Relaxed point defects in CuTe2I (P21/c)

Each is one defect in a periodic cell, named by the atoms that it adds and removes. Nearby atoms may have rearranged, and its site needn't be the most stable one. Unless it was free, the lattice is the bulk crystal's, which may come from another functional.

One I vacancy (Cu12I11Te24, charge +1), relaxed in r2SCAN+rVV10:
47
Lattice="-8.6577 -5.0129 -0.0057 -3.0258 0 -11.5585 8.6577 -10.0258 0.0057" pbc="T T T"
I -4.419 -10.516 -10.28
I 4.226 -10.546 -10.289
I -4.441 -5.587 -10.279
Te -1.359 -12.578 -9.874
Te -7.482 -8.519 -9.873
Te 1.182 -8.541 -9.92
Te -1.404 -7.587 -9.891
Te -7.435 -3.56 -9.882
Te -1.403 -2.522 -9.851
Cu -2.753 -14.335 -8.68
Cu 2.622 -11.832 -8.677
Cu 2.591 -6.797 -8.692
Cu -2.811 -4.279 -8.665
Cu -2.748 -9.309 -8.601
Cu -6.058 -6.806 -8.642
Te -1.324 -11.076 -7.454
Te 1.254 -10.052 -7.494
Te -1.4 -6.032 -7.49
Te 1.189 -5.063 -7.467
Te -7.429 -5.032 -7.436
Te -1.371 -1.032 -7.431
I 4.287 -8.02 -7.08
I -4.42 -8.116 -7.009
I -4.388 -3.033 -7.024
I -7.308 -6.989 -4.511
I 1.546 -11.772 -4.414
I 1.222 -7.176 -4.443
Te 4.51 -9.884 -4.16
Te -1.762 -9.082 -4.157
Te -4.374 -10.088 -4.062
Te -4.227 -5.003 -4.073
Te -1.648 -4.009 -4.064
Te -1.546 -13.862 -4.029
Cu -0.681 -11.218 -3.393
Cu 3.446 -7.731 -3.364
Cu -5.693 -8.276 -2.874
Cu -5.552 -3.215 -2.855
Cu -0.195 -0.655 -2.878
Cu -0.307 -5.79 -2.826
Te 4.463 -11.41 -1.723
Te -1.667 -7.604 -1.69
Te -4.236 -6.576 -1.659
Te -1.623 -2.388 -1.682
Te -1.63 -12.502 -1.471
Te 4.432 -6.43 -1.47
I -7.172 -4.471 -1.266
I 1.354 -4.516 -1.25

One I vacancy (Cu12I11Te24, charge -1), relaxed in r2SCAN+rVV10:
47
Lattice="-8.6577 -5.0129 -0.0057 -3.0258 0 -11.5585 8.6577 -10.0258 0.0057" pbc="T T T"
I -4.439 -10.497 -10.256
I 4.248 -10.474 -10.221
I -4.436 -5.495 -10.236
Te 1.126 -8.483 -9.981
Te -1.425 -7.475 -9.974
Te -1.383 -12.464 -9.909
Te -7.462 -3.413 -9.884
Te -7.528 -8.503 -9.796
Te -1.446 -2.526 -9.796
Cu -2.764 -14.188 -8.677
Cu -6.083 -6.729 -8.662
Cu 2.517 -6.743 -8.694
Cu 2.577 -11.685 -8.646
Cu -2.734 -9.172 -8.636
Cu -2.812 -4.266 -8.551
Te 1.203 -9.908 -7.476
Te -7.461 -4.957 -7.459
Te -1.367 -10.922 -7.379
Te 1.169 -5.038 -7.385
Te -1.407 -0.893 -7.417
I -4.44 -8.037 -7.053
I 4.264 -7.941 -7.072
Te -1.452 -5.908 -7.15
I -4.448 -2.95 -7.008
I -7.305 -7.036 -4.508
I 1.589 -11.802 -4.364
I 1.27 -7.316 -4.417
Te -1.596 -4.204 -4.356
Te -1.748 -9.253 -4.298
Te -4.375 -10.151 -4.103
Te 4.547 -9.932 -4.115
Te -4.22 -5.077 -4.116
Te -1.494 -14 -4.029
Cu -0.743 -11.411 -3.501
Cu 3.576 -7.704 -3.426
Cu -5.67 -8.345 -2.885
Cu -0.305 -5.873 -2.905
Cu -5.489 -3.294 -2.845
Cu -0.197 -0.802 -2.815
Te 4.517 -11.493 -1.679
Te -1.639 -7.679 -1.746
Te -4.183 -6.65 -1.681
Te -1.625 -2.553 -1.685
Te -1.591 -12.51 -1.42
Te 4.466 -6.521 -1.41
I 1.342 -4.571 -1.3
I -7.152 -4.538 -1.274

One I vacancy (Cu12I11Te24, charge -3), relaxed in r2SCAN+rVV10:
47
Lattice="-8.6577 -5.0129 -0.0057 -3.0258 0 -11.5585 8.6577 -10.0258 0.0057" pbc="T T T"
I -4.442 -5.362 -10.266
I 4.25 -10.46 -10.222
I -4.399 -10.342 -10.192
Te 1.169 -8.352 -10.064
Te -1.429 -12.402 -9.935
Te -7.487 -8.37 -9.874
Te -1.411 -7.405 -9.946
Te -7.484 -3.296 -9.914
Te -1.412 -2.43 -9.824
Cu -2.763 -14.166 -8.674
Cu -6.098 -6.589 -8.688
Cu 2.544 -6.635 -8.717
Cu 2.539 -11.58 -8.624
Cu -2.699 -9.106 -8.584
Cu -2.767 -4.172 -8.561
Te -1.377 -10.934 -7.376
Te 1.156 -9.83 -7.426
Te 1.229 -4.926 -7.383
Te -7.458 -4.839 -7.446
Te -1.399 -0.801 -7.311
Te -1.377 -5.847 -7.199
I 4.203 -7.948 -7.118
I -4.394 -7.799 -7.094
I -4.452 -2.883 -7.024
I -7.253 -7.088 -4.502
Te -1.467 -14.164 -4.311
Te -4.465 -10.286 -4.27
Te -1.841 -9.407 -4.306
I 1.267 -7.513 -4.264
Te -1.612 -4.234 -4.32
I 1.553 -11.863 -4.244
Te 4.532 -9.936 -4.13
Te -4.218 -5.124 -4.1
Cu -0.922 -11.652 -3.554
Cu 3.7 -7.666 -3.348
Cu -5.651 -8.516 -2.904
Cu -0.336 -5.956 -2.912
Cu -0.192 -0.817 -2.872
Cu -5.471 -3.34 -2.823
Te -1.661 -7.781 -1.754
Te 4.554 -11.534 -1.674
Te -1.582 -2.562 -1.68
Te -4.211 -6.828 -1.635
Te -1.627 -12.697 -1.375
I -7.131 -4.63 -1.281
I 1.292 -4.636 -1.328
Te 4.494 -6.684 -1.145

One I vacancy (Cu12I11Te24, charge -2, atomic moments summing to 0.6 μB), relaxed in r2SCAN+rVV10:
47
Lattice="-8.6577 -5.0129 -0.0057 -3.0258 0 -11.5585 8.6577 -10.0258 0.0057" pbc="T T T"
I -4.435 -5.377 -10.28
I 4.245 -10.516 -10.231
I -4.397 -10.41 -10.227
Te 1.167 -8.437 -10.067
Te -1.408 -12.413 -9.938
Te -1.409 -7.462 -9.897
Te -7.478 -3.356 -9.932
Te -7.476 -8.394 -9.836
Te -1.412 -2.482 -9.798
Cu -2.768 -14.176 -8.712
Cu 2.572 -6.736 -8.741
Cu -6.079 -6.601 -8.69
Cu 2.538 -11.66 -8.613
Cu -2.727 -9.181 -8.595
Cu -2.799 -4.207 -8.546
Te -7.462 -4.865 -7.463
Te -1.38 -10.992 -7.383
Te 1.157 -9.879 -7.438
Te 1.246 -5.027 -7.422
Te -1.395 -0.829 -7.387
Te -1.383 -5.885 -7.254
I 4.228 -7.98 -7.097
I -4.397 -7.832 -7.106
I -4.45 -2.923 -6.983
I -7.265 -7.068 -4.538
I 1.557 -11.817 -4.256
Te -4.439 -10.221 -4.257
Te -1.829 -9.316 -4.293
I 1.278 -7.396 -4.325
Te -1.478 -14.089 -4.213
Te -1.61 -4.222 -4.244
Te 4.515 -9.876 -4.115
Te -4.22 -5.102 -4.064
Cu -0.891 -11.551 -3.542
Cu 3.668 -7.608 -3.354
Cu -5.644 -8.439 -2.912
Cu -0.31 -5.928 -2.86
Cu -0.17 -0.797 -2.887
Cu -5.506 -3.325 -2.811
Te 4.531 -11.512 -1.699
Te -1.658 -7.747 -1.727
Te -1.596 -2.519 -1.721
Te -4.206 -6.766 -1.626
Te -1.655 -12.632 -1.409
I -7.148 -4.617 -1.259
I 1.32 -4.565 -1.3
Te 4.451 -6.655 -1.144

One I vacancy (Cu12I11Te24, atomic moments summing to 0.6 μB), relaxed in r2SCAN+rVV10:
47
Lattice="-8.6577 -5.0129 -0.0057 -3.0258 0 -11.5585 8.6577 -10.0258 0.0057" pbc="T T T"
I -4.393 -10.452 -10.278
I 4.23 -10.521 -10.271
I -4.464 -5.473 -10.308
Te 1.206 -8.444 -10.033
Te -1.378 -12.481 -9.899
Te -7.486 -8.47 -9.887
Te -1.392 -7.491 -9.907
Te -7.457 -3.44 -9.888
Te -1.414 -2.513 -9.858
Cu -2.751 -14.254 -8.71
Cu -6.072 -6.723 -8.7
Cu 2.604 -6.748 -8.718
Cu 2.584 -11.728 -8.635
Cu -2.734 -9.216 -8.624
Cu -2.822 -4.253 -8.65
Te 1.215 -9.937 -7.473
Te -1.376 -5.984 -7.475
Te -7.448 -4.977 -7.466
Te 1.222 -5.023 -7.465
Te -1.381 -0.959 -7.462
Te -1.337 -10.996 -7.446
I -4.416 -7.963 -7.094
I 4.28 -7.988 -7.103
I -4.412 -2.993 -7.028
I -7.268 -7.033 -4.528
I 1.576 -11.822 -4.355
I 1.255 -7.26 -4.418
Te -4.403 -10.187 -4.168
Te -1.809 -9.203 -4.208
Te 4.532 -9.883 -4.141
Te -4.201 -5.05 -4.067
Te -1.616 -4.097 -4.059
Te -1.499 -13.933 -4.034
Cu -0.737 -11.352 -3.449
Cu 3.556 -7.667 -3.38
Cu -5.658 -8.382 -2.909
Cu -0.142 -0.716 -2.881
Cu -0.28 -5.885 -2.824
Cu -5.522 -3.272 -2.836
Te 4.501 -11.463 -1.724
Te -1.647 -7.707 -1.716
Te -4.205 -6.697 -1.669
Te -1.587 -2.428 -1.695
Te -1.629 -12.553 -1.439
Te 4.412 -6.614 -1.261
I -7.132 -4.551 -1.261
I 1.369 -4.571 -1.274

One I vacancy (Cu12I11Te24, charge +1), relaxed in HSE06:
47
Lattice="-8.6577 -5.0129 -0.0057 -3.0258 0 -11.5585 8.6577 -10.0258 0.0057" pbc="T T T"
I -4.401 -10.571 -10.345
I 4.249 -10.606 -10.307
I -4.43 -5.665 -10.3
Te -1.316 -12.604 -9.867
Te 1.187 -8.639 -9.919
Te -1.343 -7.615 -9.899
Te -7.452 -3.646 -9.852
Te -7.499 -8.619 -9.837
Te -1.365 -2.565 -9.837
Cu -2.746 -14.386 -8.662
Cu 2.64 -11.874 -8.684
Cu 2.632 -6.852 -8.725
Cu -2.81 -4.355 -8.662
Cu -2.738 -9.367 -8.629
Cu -6.051 -6.857 -8.646
Te -1.287 -11.162 -7.48
Te 1.237 -10.062 -7.515
Te -1.355 -6.163 -7.53
Te 1.182 -5.113 -7.486
Te -1.329 -1.129 -7.456
Te -7.445 -5.057 -7.442
I 4.304 -8.075 -7.052
I -4.43 -8.212 -7.017
I -4.391 -3.123 -7.005
I 1.191 -7.127 -4.458
I -7.309 -6.929 -4.515
I 1.551 -11.7 -4.431
Te 4.516 -9.919 -4.129
Te -1.807 -8.905 -4.132
Te -4.214 -4.977 -4.063
Te -1.609 -13.809 -4.013
Te -4.342 -10.026 -4.048
Te -1.687 -3.884 -4.036
Cu -0.645 -11.027 -3.385
Cu 3.36 -7.792 -3.322
Cu -8.866 -5.637 -2.874
Cu -5.711 -8.209 -2.843
Cu -0.296 -5.7 -2.834
Cu -5.58 -3.172 -2.829
Te 4.496 -11.353 -1.719
Te -1.723 -7.527 -1.68
Te -4.235 -6.443 -1.666
Te -1.647 -2.391 -1.662
Te -1.673 -12.456 -1.547
Te 4.444 -6.344 -1.545
I 1.362 -4.468 -1.21
I -7.206 -4.398 -1.228

One I vacancy (Cu12I11Te24, atomic moments summing to 0.6 μB), loosely relaxed in HSE06:
47
Lattice="-8.6577 -5.0129 -0.0057 -3.0258 0 -11.5585 8.6577 -10.0258 0.0057" pbc="T T T"
I -4.454 -5.542 -10.358
I 4.256 -10.615 -10.304
I -4.361 -10.515 -10.33
Te 1.227 -8.519 -10.045
Te -1.325 -12.535 -9.892
Te -1.32 -7.522 -9.924
Te -7.462 -3.572 -9.879
Te -7.494 -8.571 -9.845
Te -1.37 -2.555 -9.846
Cu -2.754 -14.327 -8.704
Cu 2.613 -11.814 -8.656
Cu -6.043 -6.783 -8.711
Cu 2.658 -6.792 -8.735
Cu -2.825 -4.335 -8.662
Cu -2.719 -9.28 -8.649
Te -1.29 -11.092 -7.495
Te 1.212 -9.961 -7.541
Te -1.335 -6.122 -7.524
Te 1.208 -5.06 -7.481
Te -7.464 -5.01 -7.475
Te -1.343 -1.074 -7.481
I 4.293 -8.063 -7.081
I -4.386 -8.018 -7.109
I -4.407 -3.088 -7.011
I 1.246 -7.154 -4.458
I -7.276 -6.942 -4.547
I 1.559 -11.725 -4.352
Te -1.862 -9.071 -4.163
Te -4.391 -10.143 -4.126
Te 4.527 -9.894 -4.132
Te -4.197 -5.008 -4.051
Te -1.573 -13.851 -3.973
Te -1.668 -3.951 -4.021
Cu -0.734 -11.218 -3.395
Cu 3.51 -7.655 -3.351
Cu -5.683 -8.303 -2.902
Cu -8.811 -5.683 -2.873
Cu -0.277 -5.783 -2.833
Cu -5.57 -3.201 -2.819
Te 4.523 -11.37 -1.744
Te -1.711 -7.633 -1.743
Te -4.21 -6.56 -1.693
Te -1.627 -2.411 -1.669
Te -1.671 -12.542 -1.44
Te 4.407 -6.625 -1.22
I -7.144 -4.493 -1.221
I 1.347 -4.46 -1.237

One I vacancy (Cu12I11Te24, charge -1), relaxed in HSE06:
47
Lattice="-8.6577 -5.0129 -0.0057 -3.0258 0 -11.5585 8.6577 -10.0258 0.0057" pbc="T T T"
I -4.467 -10.627 -10.299
I 4.337 -10.618 -10.262
I -4.443 -5.636 -10.263
Te -1.359 -7.561 -10.144
Te 1.124 -8.655 -10.046
Te -1.333 -12.562 -9.877
Te -7.468 -3.583 -9.864
Te -1.411 -2.609 -9.785
Te -7.559 -8.681 -9.735
Cu 2.62 -11.795 -8.72
Cu -2.674 -9.218 -8.735
Cu 2.483 -6.909 -8.709
Cu -2.783 -14.309 -8.64
Cu -6.061 -6.888 -8.642
Cu -2.81 -4.397 -8.551
Te 1.229 -9.948 -7.563
Te -1.285 -11.042 -7.525
Te -7.457 -5.056 -7.47
Te -1.354 -1.065 -7.454
Te 1.154 -5.136 -7.352
I -4.389 -8.21 -7.035
I 4.273 -8.02 -7.041
Te -1.458 -5.946 -7.016
I -4.488 -3.086 -7.004
I -7.286 -6.918 -4.553
Te -1.597 -4.157 -4.466
I 1.509 -11.72 -4.405
I 1.267 -7.225 -4.378
Te -4.225 -4.995 -4.174
Te 4.541 -9.964 -4.123
Te -1.762 -8.909 -4.059
Te -1.608 -13.827 -3.983
Te -4.291 -10.006 -4.018
Cu -0.592 -10.999 -3.231
Cu 3.371 -7.928 -3.188
Cu -5.679 -8.174 -2.866
Cu -0.276 -5.705 -2.881
Cu -5.507 -3.16 -2.857
Cu -0.242 -0.704 -2.87
Te -1.64 -2.571 -1.825
Te 4.593 -11.392 -1.716
Te -4.215 -6.386 -1.706
Te -1.711 -7.468 -1.636
Te -1.675 -12.469 -1.481
Te 4.429 -6.373 -1.516
I -7.179 -4.412 -1.286
I 1.359 -4.445 -1.264

One I vacancy (Cu12I11Te24, charge -2, atomic moments summing to 0.6 μB), loosely relaxed in HSE06:
47
Lattice="-8.6577 -5.0129 -0.0057 -3.0258 0 -11.5585 8.6577 -10.0258 0.0057" pbc="T T T"
I -4.47 -5.4 -10.364
I 4.277 -10.653 -10.271
I -4.375 -10.478 -10.263
Te 1.21 -8.469 -10.076
Te -1.385 -12.474 -9.868
Te -1.319 -7.46 -9.927
Te -7.486 -8.529 -9.787
Te -7.505 -3.464 -9.847
Te -1.371 -2.543 -9.824
Cu -2.792 -14.294 -8.713
Cu 2.603 -6.762 -8.701
Cu -6.034 -6.687 -8.732
Cu 2.535 -11.683 -8.605
Cu -2.67 -9.22 -8.639
Cu -2.818 -4.292 -8.591
Te 1.119 -9.888 -7.455
Te -7.482 -4.953 -7.465
Te -1.355 -1.013 -7.484
Te -1.345 -11.089 -7.428
Te 1.236 -4.999 -7.39
Te -1.367 -5.923 -7.222
I 4.23 -8.096 -7.074
I -4.295 -7.796 -7.15
I -4.476 -3.031 -6.981
I -7.267 -6.956 -4.572
I 1.287 -7.252 -4.389
Te -4.4 -10.248 -4.305
Te -1.894 -9.12 -4.269
Te -1.645 -4.139 -4.277
I 1.534 -11.784 -4.229
Te 4.502 -9.895 -4.071
Te -4.226 -5.076 -4.118
Te -1.588 -13.896 -3.911
Cu -0.833 -11.25 -3.411
Cu 3.616 -7.598 -3.313
Cu -5.639 -8.458 -2.979
Cu -0.292 -5.837 -2.869
Cu -0.162 -0.731 -2.857
Cu -5.545 -3.289 -2.805
Te -1.717 -7.712 -1.807
Te -4.21 -6.669 -1.76
Te -1.617 -2.544 -1.776
Te 4.56 -11.467 -1.731
Te -1.674 -12.523 -1.39
I 1.3 -4.45 -1.292
I -7.121 -4.599 -1.208
Te 4.371 -6.773 -1.021

One I vacancy (Cu12I11Te24, charge -3), relaxed in HSE06:
47
Lattice="-8.6577 -5.0129 -0.0057 -3.0258 0 -11.5585 8.6577 -10.0258 0.0057" pbc="T T T"
I -4.401 -10.49 -10.252
I -4.447 -5.427 -10.344
I 4.31 -10.633 -10.227
Te 1.209 -8.461 -10.099
Te -1.343 -7.467 -10.107
Te -1.39 -12.458 -9.867
Te -7.504 -3.433 -9.855
Te -7.53 -8.536 -9.751
Te -1.406 -2.531 -9.784
Cu -2.798 -14.254 -8.69
Cu -2.626 -9.139 -8.687
Cu 2.544 -6.756 -8.702
Cu -6.046 -6.689 -8.728
Cu 2.517 -11.634 -8.619
Cu -2.818 -4.311 -8.55
Te -7.474 -4.943 -7.465
Te -1.357 -0.967 -7.456
Te -1.36 -11.034 -7.442
Te 1.109 -9.859 -7.444
Te 1.211 -5.001 -7.344
I -4.343 -7.859 -7.155
I 4.213 -8.051 -7.071
Te -1.41 -5.897 -7.086
I -4.509 -3.023 -6.985
I -7.267 -6.934 -4.564
Te -1.609 -4.225 -4.471
I 1.322 -7.291 -4.38
Te -4.369 -10.256 -4.283
Te -1.863 -9.129 -4.275
I 1.541 -11.823 -4.244
Te -4.229 -5.064 -4.157
Te 4.516 -9.932 -4.051
Te -1.576 -13.948 -3.903
Cu -0.797 -11.257 -3.402
Cu 3.653 -7.623 -3.305
Cu -5.63 -8.455 -2.992
Cu -0.278 -5.812 -2.927
Cu -5.501 -3.289 -2.764
Cu -0.207 -0.8 -2.809
Te -1.679 -7.678 -1.825
Te -4.182 -6.655 -1.792
Te -1.654 -2.632 -1.773
Te 4.576 -11.454 -1.674
Te -1.653 -12.508 -1.378
I 1.281 -4.423 -1.328
I -7.116 -4.615 -1.208
Te 4.378 -6.805 -1.005
